Relaxed structures from a DFT study of Cu on Si's site in Si2N2O (Cmc21)

They can include metastable forms, forms that only their symmetry keeps from distorting, and reference structures, such as a clean host or a free molecule. Many lattices were held, and may come from another functional. Learned potentials proposed many of the starting structures, and made any amorphous part.

A supercell with the defect (1 Cu, 64 N, 32 O and 63 Si atoms, net moment 3 μB), relaxed in HSE06:
160
Lattice="4.4423 8.2515 -9.7118 -4.4423 -8.2515 -9.7118 -13.327 -2.7505 0" pbc="T T T"
N -1.951 -0.68 -18.669
Si -11.755 -3.578 -16.999
Si -10.447 -0.828 -17.001
Si -7.304 -0.829 -16.994
Si -1.576 -0.823 -16.998
O -13.33 -3.893 -16.757
O -8.877 -1.159 -16.762
N -11.381 -2.063 -16.253
N -6.384 -2.073 -16.238
N -2.494 -2.071 -16.242
N -6.926 0.671 -16.224
N -1.955 0.68 -16.243
Si -10.466 -4.683 -14.575
Si -7.321 -4.67 -14.561
Si -11.76 -1.918 -14.584
Si -6.015 -1.928 -14.563
Si -2.868 -1.922 -14.571
Si -10.444 0.828 -14.569
Si -7.302 0.82 -14.557
Si -1.577 0.832 -14.574
O -8.894 -4.346 -14.334
O -4.441 -1.611 -14.327
O -8.874 1.145 -14.31
O -0.004 1.162 -14.338
N -10.805 -6.217 -13.86
N -11.405 -3.432 -13.843
N -6.399 -3.43 -13.805
N -2.489 -3.428 -13.813
N -10.829 -0.681 -13.822
N -6.929 -0.685 -13.803
N -1.951 -0.676 -13.817
N -6.387 2.07 -13.805
N -2.5 2.071 -13.815
Si -10.469 -6.352 -12.172
Si -11.772 -3.585 -12.168
Si -10.448 -0.831 -12.154
Si -7.326 -6.321 -12.122
Si -6.023 -3.586 -12.132
Si -2.873 -3.581 -12.143
Si -7.303 -0.839 -12.132
Si -1.59 -0.822 -12.144
Si -6.023 1.921 -12.133
Si -2.88 1.928 -12.146
Si -1.567 4.666 -12.143
Si 1.579 4.671 -12.143
O -8.894 -6.674 -11.911
O -13.346 -3.858 -11.885
O -4.445 -3.908 -11.911
O -8.88 -1.157 -11.904
O -4.45 1.613 -11.896
O 0.007 4.344 -11.901
N -10.867 -4.847 -11.518
N -15.281 -7.573 -11.383
N -11.393 -7.592 -11.404
N -6.953 -4.814 -11.362
N -11.389 -2.064 -11.403
N -6.373 -2.073 -11.377
N -2.49 -2.078 -11.386
N -10.824 0.675 -11.385
N -6.936 0.673 -11.381
N -1.979 0.678 -11.385
N -6.4 3.427 -11.38
N -2.491 3.428 -11.384
N 1.949 6.178 -11.384
Si -11.784 -1.849 -9.757
Si -16.197 -10.175 -9.71
Si -14.913 -7.42 -9.712
Si -11.774 -7.443 -9.736
Si -6.017 -7.421 -9.71
Cu -10.304 -4.644 -9.745
Si -7.247 -4.624 -9.661
Si -5.962 -1.918 -9.713
Si -2.856 -1.913 -9.715
Si -10.442 0.836 -9.717
Si -7.298 0.811 -9.708
Si -1.604 0.832 -9.72
Si -6.019 3.574 -9.71
Si -2.874 3.58 -9.714
Si -1.574 6.32 -9.717
Si 1.574 6.328 -9.713
O -13.338 -7.097 -9.481
O -4.441 -7.109 -9.47
O -4.407 -1.505 -9.495
O -8.872 1.134 -9.463
O -0.023 1.163 -9.499
O -4.446 3.902 -9.478
O -0.001 6.637 -9.471
O -8.678 -4.081 -9.189
N -15.275 -8.929 -8.958
N -11.387 -8.944 -8.963
N -6.926 -6.177 -8.956
N -6.18 -3.451 -8.968
N -2.507 -3.424 -8.952
N -10.838 -0.675 -8.952
N -6.928 -0.703 -8.963
N -1.927 -0.677 -8.957
N -6.382 2.061 -8.96
N -2.507 2.073 -8.952
N -6.938 4.819 -8.958
N -1.949 4.816 -8.955
N 1.957 4.819 -8.958
N -10.815 -6.269 -8.95
N -11.39 -3.342 -8.902
Si -10.454 -6.334 -7.277
Si -7.307 -6.315 -7.29
Si -5.957 -3.582 -7.275
Si -2.844 -3.574 -7.271
Si -10.454 -0.823 -7.274
Si -7.306 -0.847 -7.295
Si -1.58 -0.815 -7.283
Si -6.018 1.916 -7.285
Si -2.874 1.928 -7.277
Si -1.574 4.671 -7.283
Si 1.575 4.675 -7.285
Si -11.759 -3.574 -7.209
O -13.327 -3.904 -7.069
O -8.885 -1.153 -7.051
O 0.002 4.348 -7.053
O -8.879 -6.628 -7.024
O -4.444 1.599 -7.036
O -4.398 -3.9 -6.95
N -15.236 -7.565 -6.534
N -10.842 -4.828 -6.514
N -6.902 -4.819 -6.531
N -11.371 -2.062 -6.503
N -6.377 -2.078 -6.533
N -2.477 -2.062 -6.522
N -10.833 0.681 -6.526
N -6.943 0.666 -6.548
N -1.942 0.689 -6.522
N -6.394 3.427 -6.539
N -2.496 3.432 -6.522
Si -7.299 -4.672 -4.867
Si -6.01 -1.931 -4.861
Si -2.864 -1.921 -4.852
Si -10.454 0.832 -4.853
Si -7.31 0.81 -4.877
Si -10.448 -4.677 -4.842
Si -11.752 -1.915 -4.83
Si -1.58 0.837 -4.844
O -8.876 -4.349 -4.629
O -4.438 -1.605 -4.615
O -8.88 1.142 -4.624
O -0.001 1.146 -4.609
N -11.375 -3.431 -4.094
N -6.381 -3.436 -4.101
N -2.483 -3.43 -4.101
N -10.832 -0.672 -4.09
N -6.946 -0.698 -4.114
N -1.95 -0.674 -4.096
N -2.497 2.079 -4.087
Si -11.758 -3.58 -2.421
Si -10.459 -0.829 -2.42
Si -7.316 -0.845 -2.442
Si -1.579 -0.822 -2.424
O -13.332 -3.897 -2.189
O -8.889 -1.166 -2.19
N -11.383 -2.071 -1.671
N -6.388 -2.08 -1.677
N -1.951 0.683 -1.668

A supercell with the defect (1 Cu, 64 N, 32 O and 63 Si atoms, net moment 1 μB), relaxed in HSE06:
160
Lattice="4.4423 8.2515 -9.7118 -4.4423 -8.2515 -9.7118 -13.327 -2.7505 0" pbc="T T T"
N -1.95 -0.681 -18.67
Si -11.755 -3.578 -17
Si -10.448 -0.828 -17.001
Si -7.305 -0.832 -16.994
Si -1.576 -0.824 -16.998
O -13.33 -3.894 -16.758
O -8.877 -1.159 -16.763
N -11.383 -2.062 -16.255
N -6.385 -2.074 -16.237
N -2.495 -2.071 -16.243
N -6.929 0.669 -16.224
N -1.955 0.679 -16.243
Si -10.47 -4.684 -14.576
Si -7.325 -4.669 -14.56
Si -11.763 -1.919 -14.584
Si -6.016 -1.93 -14.562
Si -2.869 -1.922 -14.571
Si -10.446 0.827 -14.569
Si -7.305 0.818 -14.556
Si -1.578 0.832 -14.574
O -8.898 -4.344 -14.335
O -4.442 -1.612 -14.327
O -8.876 1.144 -14.31
O -0.007 1.165 -14.339
N -10.804 -6.222 -13.869
N -11.411 -3.433 -13.847
N -6.401 -3.431 -13.803
N -2.491 -3.427 -13.812
N -10.831 -0.682 -13.823
N -6.93 -0.685 -13.803
N -1.954 -0.676 -13.817
N -6.389 2.071 -13.808
N -2.503 2.071 -13.816
Si -10.476 -6.348 -12.178
Si -11.773 -3.591 -12.169
Si -10.45 -0.833 -12.155
Si -7.333 -6.32 -12.119
Si -6.027 -3.588 -12.129
Si -2.876 -3.582 -12.142
Si -7.304 -0.84 -12.132
Si -1.594 -0.821 -12.144
Si -6.027 1.922 -12.135
Si -2.884 1.928 -12.148
Si -1.566 4.663 -12.145
Si 1.58 4.671 -12.143
O -8.9 -6.676 -11.913
O -4.448 -3.912 -11.909
O -13.351 -3.848 -11.884
O -8.881 -1.157 -11.905
O -4.454 1.616 -11.898
O 0.008 4.342 -11.902
N -10.89 -4.858 -11.522
N -15.278 -7.571 -11.381
N -11.392 -7.599 -11.409
N -6.965 -4.811 -11.356
N -11.388 -2.065 -11.405
N -6.373 -2.073 -11.377
N -2.494 -2.077 -11.386
N -10.823 0.675 -11.386
N -6.938 0.674 -11.383
N -1.987 0.678 -11.385
N -6.403 3.428 -11.381
N -2.492 3.426 -11.384
N 1.948 6.178 -11.385
Cu -10.291 -4.676 -9.764
Si -11.786 -1.843 -9.761
Si -16.196 -10.174 -9.71
Si -11.774 -7.457 -9.745
Si -14.91 -7.417 -9.711
Si -6.016 -7.421 -9.71
Si -7.258 -4.624 -9.652
Si -5.963 -1.919 -9.713
Si -2.858 -1.912 -9.715
Si -10.441 0.838 -9.719
Si -7.297 0.812 -9.709
Si -1.607 0.833 -9.722
Si -6.02 3.575 -9.711
Si -2.875 3.579 -9.715
Si -1.572 6.315 -9.72
Si 1.575 6.329 -9.713
O -13.332 -7.093 -9.477
O -4.441 -7.108 -9.471
O -4.408 -1.508 -9.491
O -8.872 1.136 -9.463
O -0.026 1.164 -9.504
O -4.447 3.904 -9.481
O -0.001 6.636 -9.471
O -8.686 -4.102 -9.149
N -11.387 -8.95 -8.964
N -15.273 -8.928 -8.959
N -10.794 -6.293 -8.954
N -6.925 -6.18 -8.955
N -6.184 -3.45 -8.968
N -2.503 -3.422 -8.951
N -10.838 -0.673 -8.953
N -6.929 -0.702 -8.965
N -1.93 -0.676 -8.957
N -6.381 2.062 -8.961
N -2.509 2.073 -8.951
N -6.938 4.82 -8.959
N -1.948 4.813 -8.956
N 1.957 4.819 -8.958
N -11.409 -3.338 -8.907
Si -10.451 -6.339 -7.269
Si -7.304 -6.316 -7.29
Si -5.957 -3.582 -7.276
Si -2.843 -3.572 -7.271
Si -10.454 -0.819 -7.274
Si -7.307 -0.848 -7.298
Si -1.579 -0.812 -7.284
Si -6.019 1.917 -7.286
Si -2.875 1.928 -7.276
Si -1.574 4.669 -7.282
Si 1.574 4.675 -7.286
Si -11.754 -3.562 -7.208
O -13.323 -3.898 -7.082
O -8.886 -1.153 -7.053
O 0.002 4.347 -7.053
O -8.878 -6.633 -7.023
O -4.397 -3.896 -6.953
O -4.445 1.598 -7.036
N -6.945 0.665 -6.553
N -15.236 -7.565 -6.534
N -10.844 -4.826 -6.52
N -6.899 -4.821 -6.53
N -11.368 -2.057 -6.497
N -6.379 -2.079 -6.535
N -2.472 -2.061 -6.522
N -10.833 0.683 -6.525
N -1.942 0.69 -6.521
N -6.394 3.428 -6.541
N -2.497 3.432 -6.521
Si -7.3 -4.673 -4.868
Si -6.01 -1.932 -4.864
Si -2.864 -1.92 -4.853
Si -10.455 0.833 -4.852
Si -7.31 0.808 -4.882
Si -10.45 -4.676 -4.845
Si -11.752 -1.911 -4.826
Si -1.582 0.839 -4.842
O -8.877 -4.349 -4.634
O -4.438 -1.606 -4.619
O -8.88 1.14 -4.625
O -0.002 1.147 -4.607
N -11.376 -3.43 -4.094
N -6.381 -3.438 -4.103
N -2.483 -3.43 -4.102
N -10.834 -0.669 -4.088
N -6.949 -0.702 -4.119
N -1.952 -0.673 -4.096
N -2.5 2.081 -4.084
Si -11.76 -3.578 -2.422
Si -10.458 -0.828 -2.419
Si -7.316 -0.85 -2.446
Si -1.581 -0.819 -2.424
O -13.334 -3.893 -2.189
O -8.889 -1.169 -2.189
N -11.383 -2.07 -1.671
N -6.388 -2.084 -1.679
N -1.954 0.685 -1.668
